Relaxed structures from a DFT study of these cases:
- P on Si's site with added H near the interface of SiO2 on Si(001)
- P on Si's site near the interface of SiO2 on Si(001)

They can include metastable forms and reference structures, such as a clean host or a free molecule. Learned potentials proposed many of the starting structures, and made any amorphous part.

A periodic cell (H7O86PSi165), relaxed in r2SCAN:
259
Lattice="12.1738 0 0 0 12.1738 0 -0.3008 0.1299 29.8115" pbc="T T T"
O 0.974 8.326 0.002
O 5.979 6.07 0.102
Si 9.365 11.25 0.111
O 3.816 1.388 0.213
Si 2.469 8.95 0.405
Si 2.266 0.924 0.541
O 10.423 10.089 0.479
Si 4.49 5.552 0.638
Si 11.734 7.677 0.633
Si 7.12 10.566 0.63
Si 5.295 1.921 0.7
Si 11.913 3.909 0.733
Si 7.467 6.617 0.673
Si 9.565 3.283 0.894
O 9.882 0.305 1.013
Si 2.328 10.982 1.682
Si 3.524 7.34 1.826
Si 6.119 0.079 1.926
Si 7.209 8.588 1.933
Si 10.913 9.431 1.924
Si 1.12 2.433 1.951
Si 8.418 4.964 2.037
Si 12.107 5.868 1.985
Si 4.826 3.736 2.071
Si 9.666 1.394 2.22
Si 4.178 11.56 3.15
Si 5.331 8.009 3.244
Si 0.52 10.416 3.165
Si 2.924 3.14 3.317
Si 1.77 6.64 3.261
Si 9.045 9.093 3.332
Si 7.809 0.688 3.437
Si 6.647 4.283 3.414
Si 10.251 5.555 3.388
Si 11.585 1.782 3.452
Si 1.128 8.548 4.546
Si 3.548 1.22 4.566
Si 5.996 6.178 4.646
Si 4.755 9.803 4.633
Si 10.878 3.679 4.697
Si 2.368 4.917 4.725
Si 8.444 10.96 4.673
Si -0.046 12.108 4.725
Si 7.206 2.48 4.793
Si 9.654 7.342 4.763
Si 1.782 0.607 6.022
Si 5.332 1.833 6.028
Si 0.523 4.306 6.05
Si 4.204 5.528 6.043
Si 11.524 7.97 6.022
Si 2.933 9.154 5.977
Si 6.597 10.367 6.017
Si 9.065 3.074 6.084
Si 7.803 6.736 6.065
Si 10.263 11.557 6.05
Si 9.672 1.23 7.402
Si 1.142 2.453 7.37
Si 4.777 3.677 7.388
Si 8.43 4.905 7.422
Si -0.072 6.134 7.396
Si 3.567 7.352 7.385
Si 7.207 8.559 7.418
Si 10.877 9.754 7.42
Si 2.357 10.963 7.386
Si 5.984 12.191 7.387
Si 7.823 0.641 8.736
Si 2.954 3.077 8.742
Si 11.495 1.862 8.75
Si 6.598 4.275 8.768
Si 10.272 5.522 8.756
Si 1.754 6.725 8.755
Si 5.388 7.936 8.776
Si 9.046 9.14 8.781
Si 0.528 10.389 8.76
Si 4.17 11.566 8.759
Si -0.079 0.05 10.115
Si 3.56 1.246 10.095
Si 7.238 2.461 10.12
Si 10.908 3.699 10.119
Si 2.356 4.89 10.118
Si 5.986 6.097 10.149
Si 9.65 7.304 10.147
Si 1.104 8.542 10.1
Si 4.781 9.755 10.135
Si 8.431 10.999 10.1
Si 5.393 1.845 11.446
Si 1.74 0.661 11.478
Si 9.07 3.107 11.472
Si 0.558 4.312 11.504
Si 4.154 5.479 11.524
Si 7.826 6.677 11.515
Si 11.493 7.89 11.491
Si 2.922 9.136 11.454
Si 6.611 10.396 11.47
Si 10.253 11.626 11.455
Si 9.683 1.298 12.827
Si 7.204 8.551 12.792
Si 10.824 9.757 12.752
Si 2.334 10.971 12.777
Si 5.998 12.227 12.832
Si 1.174 2.486 12.88
Si 4.821 3.637 12.857
Si 8.478 4.873 12.928
Si 0.106 6.147 12.899
Si 3.583 7.359 12.853
Si 9 9.2 14.128
Si 0.482 10.334 14.067
Si 4.144 11.562 14.141
Si 7.831 0.752 14.166
Si 11.5 1.9 14.222
Si 10.419 5.527 14.169
Si 5.404 7.993 14.188
Si 3.043 2.999 14.262
Si 6.599 4.233 14.282
P 2.058 6.83 14.53
Si 9.714 7.385 15.433
Si 8.368 11.07 15.441
Si -0.096 12.146 15.432
Si 5.979 6.159 15.5
H 3.205 7.293 15.467
Si 3.59 1.111 15.639
Si 10.917 3.719 15.638
Si 2.537 4.836 15.645
Si 1.027 8.617 15.595
Si 4.777 9.795 15.561
Si 7.156 2.398 15.755
Si 7.942 6.586 16.662
Si 10.274 11.443 16.731
Si 1.78 0.109 16.822
Si 2.843 9.368 16.842
Si 6.443 10.94 16.788
Si 8.892 3.558 16.9
Si 0.662 4.326 16.932
Si 11.206 8.457 16.898
Si 5.542 1.062 17.008
Si 4.327 5.565 17.045
O 8.293 5.066 17.163
O 10.712 9.958 17.275
O 2.347 10.843 17.36
O 0.406 5.797 17.588
H 4.841 4.356 17.764
H 10.036 0.16 17.898
O 7.85 7.636 17.91
O 1.248 0.787 18.205
O 1.048 3.375 18.206
O 3.071 8.432 18.184
O 6.887 10.169 18.184
O 9.244 3.098 18.436
O 11.34 7.845 18.407
Si 4.146 7.305 18.668
Si 11.72 6.346 18.843
Si 7.032 8.684 18.821
O 10.388 5.46 18.986
O 5.541 8.081 18.975
Si 1.584 2.108 19.056
Si 4.612 1.357 19.21
O 3.196 2.195 19.243
Si 9.676 4.149 19.603
O 4.339 12.03 19.809
O 3.716 6.724 20.147
O 5.622 2.15 20.201
O 0.434 6.328 20.172
O 7.84 8.819 20.211
O 8.404 4.649 20.436
O 0.793 1.993 20.463
O 10.763 3.424 20.515
H 2.144 11.011 20.583
O 6.07 5.723 20.8
O 10.597 0.877 21.141
O 8.005 1.477 21.071
H 2.417 7.962 21.102
O 8.723 11.151 21.127
Si 3.472 11.395 21.052
Si 11.541 2.203 21.198
Si 4.707 6.36 21.4
Si 6.558 2.037 21.516
Si 7.273 4.932 21.53
Si 8.13 9.703 21.536
Si 9.114 0.448 21.648
Si 0.548 6.934 21.664
O 4.219 10.104 21.679
O 1.726 8.031 21.77
O 6.739 3.523 22.13
O 11.327 7.64 22.053
O 3.353 0.356 22.205
O 5.072 7.705 22.208
O 4.005 5.246 22.332
O 6.732 9.827 22.327
O 9.207 9.034 22.516
O 5.871 1.076 22.637
O 0.786 5.664 22.638
Si 5.243 9.265 22.593
O 11.78 2.649 22.734
O 7.78 5.851 22.765
Si 4.344 1.137 23.209
O 3.907 2.687 23.17
O 9.967 4.571 23.203
Si 10.401 8.233 23.222
O 9.025 0.543 23.264
Si 3.879 4.232 23.588
Si 10.998 3.513 23.86
Si 8.956 5.653 23.862
O 9.746 7.038 24.108
Si 1.078 5.303 24.178
O 11.297 9.148 24.222
O 4.984 9.434 24.192
O 2.457 4.494 24.296
O 11.296 0.238 24.459
Si 9.846 0.936 24.591
O 4.251 0.452 24.681
O -0.094 4.329 24.743
O 5.047 4.511 24.683
O 10.094 2.523 24.759
O 1.146 6.669 25.024
O 1.699 11.996 24.958
O 4.805 7.053 25.129
O 8.384 5.113 25.264
Si 5.436 8.507 25.448
O 7.063 8.49 25.598
Si 0.222 12.159 25.602
Si 11.182 9.378 25.832
Si 3.089 12.277 25.756
O 9.06 0.44 25.89
Si 4.946 5.621 25.859
O 9.589 9.427 26.09
O -0.241 10.752 26.297
Si 1.121 7.376 26.475
O 2.263 8.522 26.499
O 0.316 1.319 26.561
O 11.866 8.135 26.634
Si 8.074 9.262 26.614
O 2.912 1.395 26.727
Si 7.748 5.074 26.742
O 3.312 11.005 26.725
O 3.675 5.255 26.766
O 6.28 5.747 26.752
O 7.454 10.747 26.813
O 4.821 8.974 26.877
O 7.456 3.551 27.182
Si 8.275 12.092 27.18
Si 3.326 9.479 27.253
Si 1.559 1.928 27.454
O 1.751 3.549 27.612
O 1.382 6.207 27.587
O 7.267 1.032 27.754
Si 2.476 5.007 27.81
O 8.734 5.871 27.757
O 8.172 8.468 28.017
Si 7.284 2.513 28.401
O 9.323 11.727 28.357
Si 8.741 7.149 28.789
O 3.022 9.383 28.842
O 1.274 1.21 28.882
H -0.159 4.278 29.136
O 5.892 2.61 29.241
H 6.032 10.48 29.198
O 8.561 2.792 29.346
O 3.159 5.156 29.275
O 10.271 7.421 29.32

A periodic cell (H7O86PSi165, charge +1, net moment 1 μB), relaxed in r2SCAN:
259
Lattice="12.1738 0 0 0 12.1738 0 -0.3008 0.1299 29.8115" pbc="T T T"
O 0.977 8.318 0.004
O 5.98 6.061 0.105
Si 9.367 11.24 0.105
O 3.82 1.376 0.218
Si 2.472 8.943 0.403
Si 2.268 0.915 0.537
O 10.423 10.077 0.477
Si 4.49 5.544 0.637
Si 11.738 7.667 0.629
Si 7.122 10.555 0.624
Si 5.298 1.911 0.699
Si 11.915 3.899 0.731
Si 7.468 6.609 0.668
Si 9.567 3.273 0.89
O 9.885 0.29 1.015
Si 2.33 10.973 1.682
Si 3.526 7.332 1.826
Si 6.121 0.066 1.923
Si 1.122 2.423 1.948
Si 7.209 8.579 1.93
Si 10.913 9.42 1.92
Si 8.419 4.955 2.033
Si 12.109 5.859 1.983
Si 4.827 3.727 2.069
Si 9.667 1.383 2.216
Si 4.181 11.547 3.147
Si 5.332 7.999 3.242
Si 0.52 10.405 3.161
Si 2.925 3.128 3.315
Si 1.772 6.629 3.259
Si 9.044 9.081 3.328
Si 7.81 0.676 3.433
Si 11.588 1.769 3.446
Si 6.649 4.273 3.41
Si 10.252 5.544 3.384
Si 1.129 8.537 4.542
Si 3.55 1.206 4.561
Si 5.997 6.168 4.643
Si 4.758 9.792 4.634
Si 10.881 3.665 4.687
Si 2.368 4.904 4.723
Si 8.444 10.949 4.668
Si -0.046 12.095 4.72
Si 7.208 2.468 4.788
Si 9.654 7.331 4.759
Si 1.783 0.592 6.013
Si 5.335 1.816 6.022
Si 0.522 4.291 6.044
Si 4.206 5.513 6.04
Si 11.524 7.958 6.018
Si 2.933 9.142 5.974
Si 6.602 10.358 6.019
Si 10.263 11.54 6.044
Si 9.072 3.056 6.073
Si 7.803 6.725 6.061
Si 9.666 1.21 7.394
Si 1.139 2.436 7.361
Si 4.78 3.659 7.381
Si 8.438 4.888 7.405
Si -0.075 6.121 7.388
Si 3.571 7.338 7.38
Si 7.212 8.548 7.419
Si 10.877 9.741 7.418
Si 2.358 10.951 7.382
Si 5.985 12.18 7.391
Si 7.824 0.626 8.742
Si 11.492 1.83 8.736
Si 2.955 3.051 8.73
Si 6.615 4.245 8.747
Si 1.752 6.707 8.744
Si 10.271 5.51 8.751
Si 5.39 7.927 8.771
Si 9.051 9.132 8.788
Si 0.526 10.383 8.754
Si 4.166 11.553 8.758
Si 3.55 1.229 10.099
Si 7.239 2.447 10.128
Si 10.881 3.665 10.09
Si 2.37 4.873 10.1
Si 6.023 6.076 10.109
Si 1.118 8.534 10.082
Si 4.777 9.743 10.135
Si 8.428 10.986 10.112
Si -0.086 12.207 10.123
Si 9.646 7.287 10.156
Si 5.387 1.826 11.443
Si 0.565 4.206 11.447
Si 1.735 0.628 11.49
Si 9.07 3.099 11.488
Si 4.207 5.436 11.466
Si 7.818 6.672 11.527
Si 11.497 7.928 11.476
Si 2.915 9.125 11.455
Si 6.6 10.385 11.475
Si 10.248 11.618 11.469
Si 9.679 1.293 12.847
Si -0.037 6.038 12.77
Si 3.593 7.298 12.782
Si 7.16 8.538 12.807
Si 10.798 9.755 12.789
Si 2.306 10.94 12.806
Si 5.975 12.212 12.834
Si 1.17 2.443 12.914
Si 4.833 3.624 12.85
Si 8.48 4.878 12.947
P 1.904 6.327 13.945
Si 8.959 9.197 14.148
Si 0.432 10.382 14.116
Si 4.122 11.541 14.149
Si 7.802 0.758 14.156
Si 5.345 7.968 14.205
Si 11.479 1.903 14.269
Si 3.067 2.967 14.267
Si 6.595 4.223 14.296
Si 10.39 5.549 14.261
H 1.036 7.493 15.224
Si 8.32 11.081 15.428
Si 5.976 6.155 15.506
Si 9.725 7.449 15.507
Si -0.156 12.151 15.505
Si 3.586 1.099 15.638
Si 2.511 4.844 15.574
Si 4.719 9.775 15.584
Si 10.912 3.724 15.686
Si 7.138 2.385 15.765
Si 0.842 8.871 15.849
Si 7.933 6.594 16.68
Si 1.762 0.17 16.844
Si 6.409 10.925 16.791
Si 10.15 11.516 16.797
Si 8.866 3.55 16.921
Si 0.651 4.417 16.948
Si 2.803 9.453 16.94
Si 5.523 1.049 17.021
Si 4.271 5.631 17.009
O 8.261 5.061 17.148
Si 11.06 8.625 17.1
O 10.42 10.06 17.52
O 2.408 10.957 17.451
O 0.37 5.902 17.566
H 4.661 4.364 17.699
H 9.88 0.356 17.85
O 7.835 7.627 17.936
O 1.198 0.914 18.173
O 1.118 3.504 18.221
O 3.044 8.482 18.247
O 6.878 10.165 18.179
O 9.201 3.098 18.456
O 11.235 7.889 18.539
Si 4.119 7.338 18.694
Si 7.022 8.689 18.839
O 10.379 5.438 18.942
Si 11.681 6.375 18.863
O 5.526 8.089 18.97
Si 1.591 2.197 19.062
Si 4.606 1.36 19.228
O 3.204 2.218 19.243
Si 9.656 4.157 19.611
O 4.324 12.038 19.821
O 5.633 2.152 20.196
O 0.41 6.31 20.177
O 3.705 6.72 20.153
O 7.827 8.831 20.222
O 8.396 4.689 20.435
O 0.792 2.064 20.459
O 10.745 3.441 20.521
H 2.13 11.025 20.6
O 6.056 5.729 20.803
O 10.607 0.892 21.131
O 8.014 1.485 21.069
H 2.401 7.965 21.109
O 8.73 11.159 21.126
Si 3.46 11.404 21.07
Si 11.537 2.228 21.204
Si 4.699 6.366 21.415
Si 6.566 2.04 21.518
Si 7.264 4.946 21.537
Si 8.127 9.719 21.547
Si 9.125 0.457 21.647
Si 0.53 6.931 21.669
O 4.207 10.11 21.688
O 1.69 8.049 21.752
O 6.743 3.529 22.125
O 11.303 7.624 22.056
O 3.35 0.368 22.216
O 5.066 7.719 22.202
O 3.995 5.257 22.347
O 6.724 9.847 22.328
O 9.2 9.042 22.523
O 5.873 1.079 22.633
O 0.793 5.668 22.642
Si 5.239 9.277 22.602
O 11.772 2.666 22.74
O 7.766 5.862 22.773
Si 4.349 1.145 23.218
O 3.916 2.694 23.169
O 9.954 4.578 23.208
Si 10.39 8.234 23.23
O 9.036 0.553 23.261
Si 3.875 4.235 23.6
Si 10.988 3.525 23.87
Si 8.943 5.66 23.87
O 9.73 7.044 24.119
Si 1.077 5.307 24.185
O 11.298 9.145 24.22
O 4.984 9.438 24.2
O 2.449 4.485 24.303
O 11.303 0.246 24.457
Si 9.852 0.94 24.594
O 4.259 0.458 24.688
O -0.105 4.344 24.749
O 5.044 4.514 24.691
O 10.093 2.528 24.768
O 1.154 6.673 25.027
O 1.708 11.999 24.96
O 4.808 7.054 25.13
O 8.371 5.111 25.267
Si 5.439 8.507 25.453
O 7.066 8.488 25.598
Si 0.229 12.161 25.601
Si 11.186 9.38 25.83
Si 3.096 12.279 25.762
O 9.063 0.435 25.887
Si 4.944 5.625 25.867
O 9.592 9.428 26.088
O -0.238 10.753 26.292
Si 1.123 7.379 26.479
O 2.266 8.524 26.507
O 0.319 1.32 26.561
O 11.867 8.137 26.635
Si 8.078 9.259 26.612
O 2.917 1.398 26.733
Si 7.741 5.07 26.747
O 3.319 11.007 26.73
O 3.67 5.262 26.77
O 6.275 5.748 26.764
O 7.455 10.742 26.814
O 4.826 8.973 26.883
O 7.449 3.547 27.185
Si 8.278 12.087 27.177
Si 3.331 9.481 27.256
Si 1.561 1.929 27.454
O 1.748 3.549 27.616
O 1.378 6.209 27.593
O 7.27 1.026 27.753
Si 2.471 5.008 27.812
O 8.734 5.862 27.76
O 8.179 8.463 28.016
Si 7.285 2.505 28.399
O 9.327 11.722 28.355
Si 8.744 7.144 28.785
O 3.028 9.383 28.848
O 1.275 1.209 28.882
H -0.155 4.268 29.135
O 5.896 2.6 29.246
H 6.028 10.467 29.197
O 8.564 2.784 29.344
O 3.155 5.152 29.279
O 10.274 7.409 29.322

A periodic cell (H7O86PSi165, charge +2), relaxed in r2SCAN:
259
Lattice="12.1738 0 0 0 12.1738 0 -0.3008 0.1299 29.8115" pbc="T T T"
O 0.971 8.328 0
O 5.973 6.072 0.101
Si 9.36 11.251 0.102
O 3.808 1.391 0.211
Si 2.466 8.951 0.397
Si 2.257 0.928 0.527
O 10.411 10.08 0.466
Si 4.486 5.553 0.635
Si 11.734 7.677 0.625
Si 7.113 10.568 0.615
Si 5.288 1.924 0.688
Si 11.905 3.91 0.719
Si 7.462 6.618 0.662
Si 9.558 3.281 0.879
O 9.884 0.29 1.025
Si 2.32 10.985 1.669
Si 3.518 7.342 1.819
Si 6.111 0.08 1.912
Si 1.11 2.436 1.939
Si 7.201 8.592 1.921
Si 10.904 9.432 1.91
Si 8.412 4.963 2.025
Si 12.102 5.867 1.977
Si 4.821 3.736 2.065
Si 9.658 1.395 2.211
Si 0.51 10.422 3.148
Si 4.17 11.563 3.133
Si 1.763 6.642 3.25
Si 5.324 8.013 3.23
Si 2.914 3.143 3.303
Si 9.035 9.097 3.32
Si 7.797 0.691 3.424
Si 11.577 1.788 3.442
Si 6.641 4.284 3.403
Si 10.243 5.556 3.375
Si 3.539 1.222 4.548
Si 1.117 8.553 4.526
Si 5.987 6.182 4.63
Si 4.746 9.807 4.617
Si 10.867 3.683 4.685
Si 2.357 4.919 4.712
Si 9.643 7.346 4.747
Si 8.434 10.965 4.659
Si 12.118 12.111 4.71
Si 7.196 2.481 4.782
Si 1.772 0.611 6.002
Si 5.32 1.832 6.011
Si 0.512 4.309 6.034
Si 4.195 5.531 6.025
Si 7.792 6.739 6.047
Si 11.514 7.977 6.003
Si 2.92 9.16 5.955
Si 6.586 10.372 6
Si 10.253 11.562 6.034
Si 9.054 3.075 6.071
Si 9.659 1.232 7.389
Si 1.131 2.455 7.353
Si 4.766 3.678 7.367
Si 8.413 4.907 7.402
Si 12.087 6.14 7.373
Si 3.556 7.358 7.36
Si 7.194 8.562 7.398
Si 10.864 9.759 7.404
Si 2.346 10.968 7.364
Si 5.972 12.193 7.371
Si 7.811 0.637 8.721
Si 11.486 1.862 8.734
Si 2.946 3.074 8.72
Si 6.583 4.272 8.748
Si 10.256 5.528 8.732
Si 1.74 6.732 8.726
Si 0.516 10.404 8.737
Si 4.154 11.568 8.739
Si 5.373 7.943 8.752
Si 9.029 9.151 8.761
Si -0.096 0.055 10.107
Si 3.55 1.246 10.077
Si 7.224 2.459 10.098
Si 10.879 3.702 10.091
Si 2.357 4.901 10.082
Si 5.971 6.101 10.118
Si 9.612 7.303 10.121
Si 1.104 8.555 10.066
Si 4.772 9.76 10.114
Si 8.415 10.998 10.094
Si 5.387 1.83 11.426
Si 11.453 7.962 11.432
Si 2.909 9.153 11.431
Si 10.237 11.632 11.448
Si 1.734 0.658 11.463
Si 9.053 3.101 11.452
Si 0.564 4.279 11.453
Si 4.147 5.479 11.5
Si 7.792 6.682 11.499
Si 6.59 10.4 11.46
Si 9.662 1.301 12.815
Si 4.824 3.633 12.818
Si -0.098 6.11 12.762
Si 3.521 7.348 12.82
Si 7.152 8.545 12.78
Si 10.791 9.773 12.768
Si 2.32 10.973 12.772
Si 5.986 12.226 12.833
Si 1.147 2.479 12.874
Si 8.438 4.865 12.895
Si 8.951 9.195 14.128
Si 0.477 10.328 14.068
Si 4.129 11.563 14.139
Si 7.822 0.749 14.167
Si 11.473 1.895 14.215
Si 3.071 2.949 14.227
Si 10.328 5.52 14.202
P 1.678 6.726 14.16
Si 5.33 7.997 14.183
Si 6.587 4.191 14.267
Si 2.211 4.809 15.356
Si 6 6.154 15.429
Si 8.363 11.069 15.444
Si -0.119 12.151 15.433
Si 9.687 7.404 15.454
Si 1.05 8.532 15.525
Si 10.836 3.696 15.637
Si 4.782 9.807 15.578
Si 3.57 1.084 15.673
Si 7.13 2.378 15.767
H 3.084 5.568 16.557
Si 7.917 6.599 16.683
Si 10.273 11.423 16.736
Si 2.849 9.313 16.808
Si 6.456 10.951 16.806
Si 1.742 12.246 16.834
Si 8.831 3.558 16.933
Si 0.554 4.296 16.936
Si 11.243 8.428 16.881
Si 5.527 1.052 17.03
O 8.23 5.071 17.171
Si 4.576 5.697 17.187
O 10.777 9.939 17.222
O 2.234 10.746 17.279
H 4.695 4.318 17.728
O 0.457 5.747 17.652
H 10.035 0.106 17.927
O 7.721 7.624 17.926
O 1.083 3.267 18.067
O 3.053 8.383 18.151
O 6.937 10.207 18.196
O 1.282 0.697 18.262
O 11.394 7.835 18.385
O 9.229 3.125 18.454
Si 4.177 7.401 18.795
Si 11.75 6.348 18.886
Si 7.037 8.738 18.876
Si 1.591 2.07 19.045
O 10.401 5.477 18.978
O 5.507 8.257 19.11
Si 4.607 1.348 19.236
O 3.199 2.197 19.229
Si 9.668 4.182 19.624
O 4.314 12.014 19.802
O 5.621 2.142 20.209
O 0.454 6.379 20.213
O 3.718 6.694 20.165
O 7.914 8.831 20.214
O 0.781 2.039 20.435
O 8.391 4.7 20.428
O 10.765 3.457 20.517
H 2.134 11.014 20.625
O 6.043 5.728 20.823
O 10.6 0.903 21.122
O 8.006 1.48 21.06
O 8.75 11.161 21.118
Si 3.473 11.405 21.08
Si 11.537 2.23 21.203
Si 6.567 2.04 21.528
Si 7.264 4.953 21.544
Si 4.682 6.366 21.45
Si 9.123 0.461 21.644
Si 8.15 9.725 21.554
Si 0.548 6.931 21.736
H 1.787 8.817 21.697
O 4.184 10.103 21.715
O 11.322 7.678 22.041
O 1.816 7.902 21.98
O 6.752 3.53 22.125
O 3.36 0.388 22.2
O 5.084 7.716 22.22
O 6.718 9.854 22.275
O 3.982 5.254 22.373
O 5.876 1.081 22.643
O 9.201 9.059 22.558
Si 5.247 9.273 22.606
O 11.779 2.664 22.736
O 0.756 5.636 22.667
O 7.781 5.868 22.772
Si 4.352 1.15 23.227
O 3.916 2.696 23.184
O 9.959 4.571 23.204
Si 10.405 8.247 23.242
O 9.029 0.548 23.254
Si 3.867 4.233 23.627
Si 10.986 3.514 23.872
Si 8.957 5.659 23.87
O 9.763 7.036 24.107
Si 1.062 5.288 24.215
O 11.317 9.152 24.231
O 5.012 9.45 24.201
O 2.438 4.474 24.326
O 11.295 0.239 24.453
Si 9.842 0.931 24.592
O 4.253 0.446 24.683
O 5.039 4.514 24.711
O 10.079 2.519 24.756
O -0.115 4.318 24.771
O 1.13 6.661 25.042
O 1.7 11.999 24.952
O 4.816 7.06 25.126
O 8.379 5.122 25.267
Si 5.45 8.51 25.457
O 7.076 8.486 25.6
Si 0.223 12.168 25.6
Si 11.19 9.389 25.844
Si 3.087 12.277 25.761
O 9.05 0.43 25.881
Si 4.946 5.638 25.877
O 9.594 9.435 26.083
O -0.238 10.765 26.303
O 0.315 1.334 26.549
Si 1.117 7.38 26.49
O 2.269 8.518 26.499
O 11.868 8.148 26.65
Si 8.082 9.263 26.615
O 2.911 1.398 26.726
Si 7.745 5.077 26.746
O 3.309 11.004 26.725
O 3.669 5.287 26.78
O 6.281 5.76 26.767
O 7.451 10.743 26.818
O 4.828 8.977 26.881
O 7.448 3.553 27.175
Si 8.267 12.092 27.176
Si 3.329 9.478 27.251
Si 1.557 1.938 27.445
O 1.751 3.558 27.606
O 1.373 6.215 27.607
O 7.255 1.032 27.744
Si 2.469 5.016 27.817
O 8.738 5.865 27.761
O 8.184 8.47 28.018
Si 7.274 2.512 28.389
O 9.319 11.742 28.355
Si 8.744 7.147 28.784
O 3.024 9.383 28.842
O 1.264 1.221 28.873
H -0.162 4.281 29.125
O 5.884 2.614 29.234
H 6.019 10.479 29.189
O 8.552 2.785 29.339
O 3.15 5.15 29.285
O 10.273 7.412 29.321
